Relaxed structures: P63mc AlN(11-20) on Fdd2 PdF4(100)

2 cells of AlN(11-20) on 2 of PdF4(100), with [1-100] along [01-1]; the film is strained by +2.3% and −3.5% in the plane and +0.5% along its normal. The learned potential PET-MAD placed the film on the substrate, for up to three pairs of terminations. DFT then relaxed up to 6 Å on each side of the interface, with the rest of the substrate held and the rest of the film rigid, and the same atoms of each slab alone.

The interface (48 Al, 80 F, 48 N and 20 Pd atoms), relaxed in r2SCAN+rVV10:
196
Lattice="5.4834 0 0 -0.2075 9.6143 0 0 0 56" pbc="T T F"
F 3.426 1.442 7.371
F 0.581 6.25 7.371
F 4.721 3.71 7.713
F 1.876 8.517 7.713
Pd 4.273 2.283 8.778
Pd 1.428 7.09 8.778
F 2.721 3.004 9.451
F -0.124 7.811 9.451
F 4.053 0.612 9.875
F 1.208 5.419 9.875
F 1.327 0.597 10.034
F 3.965 5.405 10.034
F 5.388 3.046 10.229
F 2.543 7.854 10.229
Pd 2.699 0.014 11.128
Pd 5.337 4.822 11.128
F 2.749 1.612 12.056
F -0.097 6.419 12.056
F 1.337 4.039 12.236
F 3.975 8.846 12.236
F 0.018 1.573 12.388
F 4.069 4.036 12.377
F 2.656 6.38 12.388
F 1.224 8.843 12.377
Pd 5.441 0.071 13.449
Pd 2.596 4.879 13.449
F 4.078 0.738 14.511
F 2.622 3.173 14.51
F 1.232 5.545 14.511
F 5.26 7.98 14.51
F 1.303 0.769 14.664
F 5.397 3.142 14.662
F 3.941 5.576 14.664
F 2.551 7.949 14.662
Pd 1.277 2.475 15.724
Pd 3.915 7.282 15.724
F 2.759 1.631 16.785
F 1.348 3.991 16.786
F -0.086 6.439 16.785
F 3.986 8.798 16.786
F 0.018 1.631 16.938
F 4.09 3.991 16.937
F 2.656 6.439 16.938
F 1.244 8.798 16.937
Pd 4.018 2.475 17.999
Pd 1.173 7.282 17.999
F 4.045 0.769 19.06
F 2.655 3.142 19.061
F 1.199 5.576 19.06
F 5.293 7.949 19.061
F 1.336 0.738 19.212
F 5.364 3.173 19.213
F 3.974 5.545 19.212
F 2.518 7.98 19.213
Pd 2.699 0.071 20.274
Pd 5.337 4.879 20.274
F 2.771 1.587 21.336
F 1.337 4.035 21.334
F -0.075 6.394 21.336
F 3.975 8.842 21.334
F 0.029 1.587 21.487
F 4.078 4.035 21.488
F 2.667 6.394 21.487
F 1.233 8.842 21.488
Pd 5.441 0.071 22.549
Pd 2.596 4.879 22.549
F 4.078 0.738 23.611
F 2.622 3.173 23.609
F 1.232 5.545 23.611
F 5.26 7.98 23.609
F 1.303 0.769 23.763
F 5.397 3.142 23.762
F 3.941 5.576 23.763
F 2.551 7.949 23.762
Pd 1.26 2.472 24.838
Pd 3.922 7.291 24.807
F -0.061 6.413 25.833
F 1.353 3.98 25.892
F 3.914 8.794 25.881
F 5.381 1.64 25.997
F 2.699 1.671 25.962
F 2.682 6.479 26.027
F 1.078 8.803 25.989
F 4.106 3.99 26.136
Pd 1.167 7.285 27.047
Pd 4.037 2.483 27.203
F 1.27 0.834 27.945
F 1.331 5.519 27.906
F 5.213 7.772 28.114
F -0.067 3.185 28.218
F 2.766 3.315 28.44
F 2.369 8.14 28.366
F 3.865 0.886 28.577
Pd 2.171 0.204 29.455
Pd 2.222 4.93 29.575
F -0.07 4.938 30.04
F 0.136 9.233 30.245
F 1.879 1.99 30.332
F 4.937 2.561 30.426
F 1.716 6.749 30.359
N 2.7 9.271 31.415
Al 4.736 0 31.521
N 2.873 4.434 31.469
Al 4.618 5.164 31.49
Al 2.856 2.606 31.608
Al 2.695 7.438 31.585
N 4.596 1.908 31.701
N 4.42 6.959 31.738
Al 1.982 0.2 33.024
N 0.068 4.484 33.019
Al 1.876 5.027 33.015
N 1.936 2.078 33.114
Al 0.147 2.624 33.121
N 1.79 6.895 33.125
Al -0.008 7.43 33.136
N -0.021 9.3 33.111
Al 4.736 0.212 34.645
N 4.683 2.094 34.647
N 2.812 4.494 34.595
Al 4.631 5.015 34.612
Al 2.757 7.413 34.644
N 2.718 9.3 34.601
Al 2.865 2.616 34.652
N 4.571 6.886 34.689
Al 1.999 0.205 36.18
N 1.946 2.087 36.197
Al 0.125 2.614 36.202
N 0.079 4.49 36.18
Al 1.893 5.018 36.179
N 1.84 6.897 36.202
Al 0.022 7.421 36.21
N -0.022 9.303 36.197
Al 4.738 0.209 37.75
N 2.822 4.494 37.75
Al 4.634 5.016 37.75
N 2.718 9.301 37.75
N 4.688 2.09 37.751
Al 2.864 2.612 37.75
N 4.585 6.897 37.751
Al 2.76 7.419 37.75
Al 1.996 0.209 39.308
N 1.947 2.09 39.309
Al 0.122 2.612 39.309
N 0.08 4.494 39.308
Al 1.892 5.016 39.308
N 1.843 6.897 39.309
Al 0.019 7.419 39.309
N -0.024 9.301 39.308
Al 4.738 0.209 40.866
N 4.688 2.09 40.867
Al 2.864 2.612 40.867
N 2.822 4.494 40.866
Al 4.634 5.016 40.866
N 4.585 6.897 40.867
Al 2.76 7.419 40.867
N 2.718 9.301 40.866
Al 1.996 0.209 42.425
N 1.947 2.09 42.425
Al 0.122 2.612 42.425
N 0.08 4.494 42.424
Al 1.892 5.016 42.425
N 1.843 6.897 42.425
Al 0.019 7.419 42.425
N -0.024 9.301 42.424
Al 4.737 0.208 43.978
N 4.687 2.088 43.979
Al 2.868 2.613 43.978
N 2.824 4.493 43.978
Al 4.633 5.015 43.978
N 4.583 6.895 43.979
Al 2.764 7.42 43.978
N 2.72 9.3 43.978
Al 1.992 0.21 45.517
N 1.956 2.094 45.54
Al 0.129 2.61 45.518
N 0.073 4.495 45.54
Al 1.889 5.017 45.517
N 1.852 6.902 45.54
Al 0.025 7.418 45.518
N -0.03 9.302 45.54
Al 4.728 0.199 47.136
N 4.69 2.077 47.096
Al 2.879 2.608 47.133
N 2.821 4.487 47.097
Al 4.624 5.006 47.136
N 4.586 6.884 47.096
Al 2.776 7.415 47.133
N 2.717 9.294 47.097
Al 1.838 0.298 48.461
Al 0.284 2.695 48.461
Al 1.734 5.105 48.461
Al 0.181 7.502 48.461
N 1.957 2.065 48.635
N 0.073 4.454 48.635
N 1.854 6.872 48.635
N -0.03 9.261 48.635

The strained slab of P63mc AlN(11-20) alone (48 Al and 48 N atoms), relaxed in r2SCAN+rVV10:
96
Lattice="5.4834 0 0 -0.2075 9.6143 0 0 0 30.24" pbc="T T F"
N 4.695 2.084 6.563
N 2.813 4.47 6.562
N 4.591 6.892 6.563
N 2.709 9.277 6.563
Al 4.58 0.314 6.733
Al 3.016 2.707 6.734
Al 4.476 5.121 6.733
Al 2.912 7.514 6.734
Al 1.985 0.215 8.065
N 1.944 2.092 8.11
Al 0.134 2.626 8.068
N 0.078 4.504 8.106
Al 1.881 5.022 8.065
N 1.84 6.9 8.11
Al 0.03 7.433 8.068
N -0.026 9.311 8.106
Al 4.733 0.227 9.68
N 4.695 2.109 9.665
Al 2.868 2.628 9.681
N 2.813 4.511 9.664
Al 4.629 5.034 9.68
N 4.591 6.917 9.665
Al 2.764 7.435 9.681
N 2.709 9.318 9.664
Al 1.995 0.225 11.222
N 1.944 2.105 11.228
Al 0.122 2.629 11.223
N 0.08 4.509 11.227
Al 1.891 5.032 11.222
N 1.84 6.912 11.228
Al 0.019 7.436 11.223
N -0.024 9.316 11.227
Al 4.737 0.225 12.782
N 4.687 2.106 12.783
Al 2.863 2.629 12.783
N 2.821 4.51 12.782
Al 4.633 5.032 12.782
N 4.584 6.913 12.783
Al 2.759 7.436 12.783
N 2.717 9.317 12.782
Al 1.995 0.225 14.34
N 1.946 2.106 14.341
Al 0.121 2.629 14.341
N 0.079 4.51 14.34
Al 1.891 5.032 14.34
N 1.842 6.913 14.341
Al 0.018 7.436 14.341
N -0.025 9.317 14.34
Al 4.737 0.225 15.899
N 4.687 2.106 15.899
Al 2.863 2.629 15.899
N 2.821 4.51 15.899
Al 4.633 5.032 15.899
N 4.584 6.913 15.899
Al 2.759 7.436 15.899
N 2.717 9.317 15.899
Al 1.995 0.225 17.457
N 1.946 2.106 17.458
Al 0.121 2.629 17.457
N 0.079 4.51 17.457
Al 1.891 5.032 17.457
N 1.842 6.913 17.458
Al 0.018 7.436 17.457
N -0.025 9.317 17.457
Al 4.736 0.225 19.01
N 4.686 2.104 19.012
Al 2.866 2.629 19.01
N 2.823 4.51 19.011
Al 4.632 5.032 19.01
N 4.582 6.912 19.012
Al 2.763 7.436 19.01
N 2.719 9.317 19.011
Al 1.991 0.226 20.55
Al 1.887 5.033 20.55
N 1.955 2.111 20.572
Al 0.128 2.627 20.551
N 0.072 4.511 20.572
N 1.851 6.918 20.572
Al 0.024 7.434 20.551
N -0.032 9.319 20.572
N 4.689 2.094 22.128
N 2.819 4.504 22.129
N 4.585 6.901 22.128
N 2.716 9.311 22.129
Al 4.727 0.215 22.168
Al 2.878 2.625 22.165
Al 4.623 5.022 22.168
Al 2.774 7.432 22.165
Al 1.836 0.314 23.493
Al 0.283 2.711 23.493
Al 1.733 5.122 23.493
Al 0.179 7.518 23.493
N 1.956 2.082 23.668
N 0.072 4.47 23.668
N 1.853 6.889 23.668
N -0.031 9.277 23.668
